Relaxed structures: P4/nmm HfSiS(001) on P63/mmc Mg(0001)

11 cells of HfSiS(001) on 16 of Mg(0001), with [310] along [7-5-20]; the film is strained by +2.0% and −1.3% in the plane and +0.0% along its normal. The learned potential PET-MAD placed the film on the substrate, for up to three pairs of terminations. DFT then relaxed up to 6 Å on each side of the interface, with the rest of the substrate held and the rest of the film rigid, and the same atoms of each slab alone.

The interface (44 Hf, 80 Mg, 44 S and 44 Si atoms), relaxed in r2SCAN+rVV10:
212
Lattice="-3.1418 10.8834 0 -12.567 0 0 0 0 40.32" pbc="T T F"
Mg -10.996 0.907 6.788
Mg -7.854 0.907 6.788
Mg -4.712 0.907 6.788
Mg -1.571 0.907 6.788
Mg -12.567 3.628 6.788
Mg -9.425 3.628 6.788
Mg -6.283 3.628 6.788
Mg -3.142 3.628 6.788
Mg -14.138 6.349 6.788
Mg -10.996 6.349 6.788
Mg -7.854 6.349 6.788
Mg -4.713 6.349 6.788
Mg -12.567 9.07 6.788
Mg -9.425 9.07 6.788
Mg -6.283 9.07 6.788
Mg -3.142 9.07 6.788
Mg -12.566 1.813 9.404
Mg -9.424 1.813 9.404
Mg -6.282 1.813 9.404
Mg -3.14 1.813 9.404
Mg -10.995 4.534 9.404
Mg -7.853 4.534 9.404
Mg -4.711 4.534 9.404
Mg -1.57 4.534 9.404
Mg -12.566 7.255 9.404
Mg -9.424 7.255 9.404
Mg -6.282 7.255 9.404
Mg -3.14 7.255 9.404
Mg -14.137 9.975 9.404
Mg -10.995 9.975 9.404
Mg -7.853 9.975 9.404
Mg -4.711 9.975 9.404
Mg -10.996 0.907 12.001
Mg -7.854 0.907 12.001
Mg -4.713 0.907 12.001
Mg -1.571 0.907 12.001
Mg -12.567 3.628 12.001
Mg -9.425 3.628 12.001
Mg -6.283 3.628 12.001
Mg -3.142 3.628 12.001
Mg -14.138 6.349 12.001
Mg -10.996 6.349 12.001
Mg -7.854 6.349 12.001
Mg -4.713 6.349 12.001
Mg -12.567 9.069 12.001
Mg -9.425 9.069 12.001
Mg -6.284 9.069 12.001
Mg -3.142 9.069 12.001
Mg -12.581 1.783 14.534
Mg -9.443 1.838 14.539
Mg -1.595 4.516 14.531
Mg -10.991 4.554 14.53
Mg -6.261 1.833 14.605
Mg -3.126 1.784 14.604
Mg -4.711 4.512 14.596
Mg -7.829 4.559 14.602
Mg -6.286 7.247 14.585
Mg -3.147 7.238 14.575
Mg -12.554 7.258 14.559
Mg -9.414 7.286 14.576
Mg -4.696 9.947 14.603
Mg -14.134 9.957 14.571
Mg -11.007 10.005 14.553
Mg -7.845 9.984 14.59
Mg -12.569 3.582 16.954
Mg -14.08 6.237 17.047
Mg -11.039 0.921 17.055
Mg -7.907 0.972 17.089
Mg -9.427 3.665 17.091
Mg -4.725 6.319 17.136
Mg -10.974 6.364 17.117
Mg -6.277 9.048 17.134
Mg -12.575 9.095 17.123
Mg -9.498 9.145 17.137
Mg -1.547 0.81 17.215
Mg -4.692 0.902 17.193
Mg -3.148 3.577 17.174
Mg -7.903 6.409 17.223
Mg -3.065 8.934 17.198
Mg -6.285 3.653 17.265
S -12.757 1.325 19.403
S -5.093 2.294 19.418
S -2.202 4.306 19.437
S -7.072 5.258 19.434
S -4.217 7.266 19.449
S -13.928 9.233 19.405
S -6.231 10.218 19.434
S -7.922 0.328 19.499
S -9.932 3.293 19.5
S -11.942 6.262 19.457
S -9.059 8.237 19.468
Hf -10.351 0.817 20.468
Hf -2.64 1.822 20.452
Hf -7.513 2.789 20.472
Hf -12.355 3.792 20.468
Hf -4.633 4.787 20.457
Hf -9.509 5.759 20.464
Hf -14.361 6.764 20.466
Hf -6.636 7.75 20.464
Hf -11.497 8.728 20.463
Hf -3.792 9.738 20.459
Hf -8.646 10.709 20.471
Si -1.646 0.332 22.541
Si -3.646 3.296 22.542
Si -13.358 5.275 22.549
Si -5.644 6.263 22.548
Si -2.789 8.246 22.545
Si -4.071 0.825 22.567
Si -6.499 1.316 22.556
Si -8.93 1.808 22.584
Si -11.359 2.303 22.551
Si -1.219 2.8 22.569
Si -6.071 3.79 22.567
Si -8.499 4.284 22.555
Si -10.929 4.778 22.58
Si -3.218 5.771 22.573
Si -8.071 6.755 22.571
Si -10.499 7.249 22.552
Si -12.928 7.748 22.573
Si -5.216 8.74 22.572
Si -7.642 9.231 22.553
Si -10.072 9.722 22.578
Si -12.501 10.216 22.551
Si -14.928 10.714 22.569
Hf -7.929 0.327 24.713
Hf -12.784 1.316 24.713
Hf -5.073 2.306 24.713
Hf -9.928 3.295 24.713
Hf -2.217 4.285 24.713
Hf -7.072 5.274 24.713
Hf -11.928 6.263 24.713
Hf -4.216 7.253 24.713
Hf -9.072 8.242 24.713
Hf -13.927 9.232 24.713
Hf -6.215 10.221 24.713
S -10.357 0.822 25.599
S -2.645 1.811 25.599
S -7.501 2.8 25.599
S -12.356 3.79 25.599
S -4.644 4.779 25.599
S -9.5 5.769 25.599
S -14.355 6.758 25.599
S -6.644 7.747 25.599
S -11.499 8.737 25.599
S -3.788 9.726 25.599
S -8.643 10.716 25.599
S -7.927 0.325 27.532
S -12.783 1.315 27.532
S -5.071 2.304 27.532
S -9.927 3.293 27.532
S -2.215 4.283 27.532
S -7.071 5.272 27.532
S -11.926 6.262 27.532
S -4.215 7.251 27.532
S -9.07 8.24 27.532
S -13.925 9.23 27.532
S -6.214 10.219 27.532
Hf -10.355 0.819 28.418
Hf -2.644 1.809 28.418
Hf -7.499 2.798 28.418
Hf -12.354 3.788 28.418
Hf -4.643 4.777 28.418
Hf -9.498 5.766 28.418
Hf -14.354 6.756 28.418
Hf -6.642 7.745 28.418
Hf -11.498 8.735 28.418
Hf -3.786 9.724 28.418
Hf -8.642 10.713 28.418
Si -1.645 0.325 30.537
Si -4.073 0.822 30.549
Si -6.501 1.315 30.537
Si -8.929 1.811 30.549
Si -11.356 2.304 30.537
Si -1.217 2.8 30.549
Si -3.645 3.293 30.537
Si -6.072 3.79 30.549
Si -8.5 4.283 30.537
Si -10.928 4.779 30.549
Si -13.356 5.272 30.537
Si -3.216 5.769 30.549
Si -5.644 6.262 30.537
Si -8.072 6.758 30.549
Si -10.5 7.251 30.537
Si -12.927 7.747 30.549
Si -2.788 8.241 30.537
Si -5.216 8.737 30.549
Si -7.643 9.23 30.537
Si -10.071 9.726 30.549
Si -12.499 10.219 30.537
Si -14.927 10.716 30.549
Hf -7.929 0.327 32.658
Hf -12.784 1.316 32.658
Hf -5.072 2.305 32.658
Hf -9.928 3.295 32.658
Hf -2.216 4.284 32.658
Hf -7.072 5.274 32.658
Hf -11.927 6.263 32.658
Hf -4.216 7.253 32.658
Hf -9.071 8.242 32.658
Hf -13.926 9.231 32.658
Hf -6.215 10.221 32.658
S -10.358 0.821 33.632
S -2.646 1.81 33.632
S -7.501 2.8 33.632
S -12.357 3.789 33.632
S -4.645 4.778 33.632
S -9.501 5.768 33.632
S -14.356 6.757 33.632
S -6.645 7.747 33.632
S -11.5 8.736 33.632
S -3.789 9.725 33.632
S -8.644 10.715 33.632

The strained slab of P4/nmm HfSiS(001) alone (44 Hf, 44 S and 44 Si atoms), relaxed in r2SCAN+rVV10:
132
Lattice="-3.1418 10.8834 0 -12.567 0 0 0 0 28" pbc="T T F"
S -7.935 0.315 6.882
S -12.791 1.304 6.882
S -5.079 2.293 6.882
S -9.935 3.283 6.882
S -2.223 4.272 6.882
S -7.079 5.261 6.882
S -11.934 6.251 6.882
S -4.223 7.24 6.882
S -9.078 8.23 6.882
S -13.933 9.219 6.882
S -6.222 10.209 6.882
Hf -10.363 0.809 7.875
Hf -2.651 1.799 7.875
Hf -7.507 2.788 7.875
Hf -12.362 3.777 7.875
Hf -4.651 4.767 7.875
Hf -9.506 5.756 7.875
Hf -14.362 6.746 7.875
Hf -6.65 7.735 7.875
Hf -11.506 8.725 7.875
Hf -3.794 9.714 7.875
Hf -8.649 10.703 7.875
Si -1.652 0.314 9.992
Si -4.08 0.809 10.005
Si -6.507 1.304 9.992
Si -8.935 1.798 10.005
Si -11.363 2.293 9.992
Si -1.223 2.788 10.005
Si -3.651 3.283 9.992
Si -6.079 3.777 10.005
Si -8.507 4.272 9.992
Si -10.934 4.767 10.005
Si -13.362 5.261 9.992
Si -3.223 5.756 10.005
Si -5.651 6.251 9.992
Si -8.078 6.745 10.005
Si -10.506 7.24 9.992
Si -12.934 7.735 10.005
Si -2.794 8.23 9.992
Si -5.222 8.724 10.005
Si -7.65 9.219 9.992
Si -10.078 9.714 10.005
Si -12.505 10.208 9.992
Si -14.933 10.703 10.005
Hf -7.935 0.314 12.148
Hf -12.791 1.304 12.148
Hf -5.079 2.293 12.148
Hf -9.934 3.282 12.148
Hf -2.223 4.272 12.148
Hf -7.078 5.261 12.148
Hf -11.934 6.251 12.148
Hf -4.222 7.24 12.148
Hf -9.078 8.229 12.148
Hf -13.933 9.219 12.148
Hf -6.221 10.208 12.148
S -10.363 0.809 13.033
S -2.651 1.798 13.033
S -7.507 2.788 13.033
S -12.362 3.777 13.033
S -4.651 4.766 13.033
S -9.506 5.756 13.033
S -14.361 6.745 13.033
S -6.65 7.734 13.033
S -11.505 8.724 13.033
S -3.794 9.713 13.033
S -8.649 10.703 13.033
S -7.934 0.312 14.967
S -12.789 1.302 14.967
S -5.077 2.291 14.967
S -9.933 3.281 14.967
S -2.221 4.27 14.967
S -7.077 5.259 14.967
S -11.932 6.249 14.967
S -4.221 7.238 14.967
S -9.076 8.228 14.967
S -13.931 9.217 14.967
S -6.22 10.206 14.967
Hf -10.361 0.807 15.853
Hf -2.65 1.796 15.853
Hf -7.505 2.785 15.853
Hf -12.361 3.775 15.853
Hf -4.649 4.764 15.853
Hf -9.504 5.753 15.853
Hf -14.36 6.743 15.853
Hf -6.648 7.732 15.853
Hf -11.504 8.722 15.853
Hf -3.792 9.711 15.853
Hf -8.648 10.7 15.853
Si -1.652 0.312 17.972
Si -4.079 0.809 17.983
Si -6.507 1.302 17.972
Si -8.935 1.798 17.983
Si -11.363 2.291 17.972
Si -1.223 2.788 17.983
Si -3.651 3.281 17.972
Si -6.079 3.777 17.983
Si -8.506 4.27 17.972
Si -10.934 4.766 17.983
Si -13.362 5.26 17.972
Si -3.222 5.756 17.983
Si -5.65 6.249 17.972
Si -8.078 6.745 17.983
Si -10.506 7.238 17.972
Si -12.933 7.734 17.983
Si -2.794 8.228 17.972
Si -5.222 8.724 17.983
Si -7.649 9.217 17.972
Si -10.077 9.713 17.983
Si -12.505 10.207 17.972
Si -14.933 10.703 17.983
Hf -7.935 0.314 20.093
Hf -12.79 1.303 20.093
Hf -5.078 2.293 20.093
Hf -9.934 3.282 20.093
Hf -2.222 4.271 20.093
Hf -7.078 5.261 20.093
Hf -11.933 6.25 20.093
Hf -4.222 7.24 20.093
Hf -9.077 8.229 20.093
Hf -13.933 9.219 20.093
Hf -6.221 10.208 20.093
S -10.364 0.808 21.067
S -2.652 1.797 21.067
S -7.508 2.787 21.067
S -12.363 3.776 21.067
S -4.652 4.766 21.067
S -9.507 5.755 21.067
S -14.362 6.744 21.067
S -6.651 7.734 21.067
S -11.506 8.723 21.067
S -3.795 9.713 21.067
S -8.65 10.702 21.067
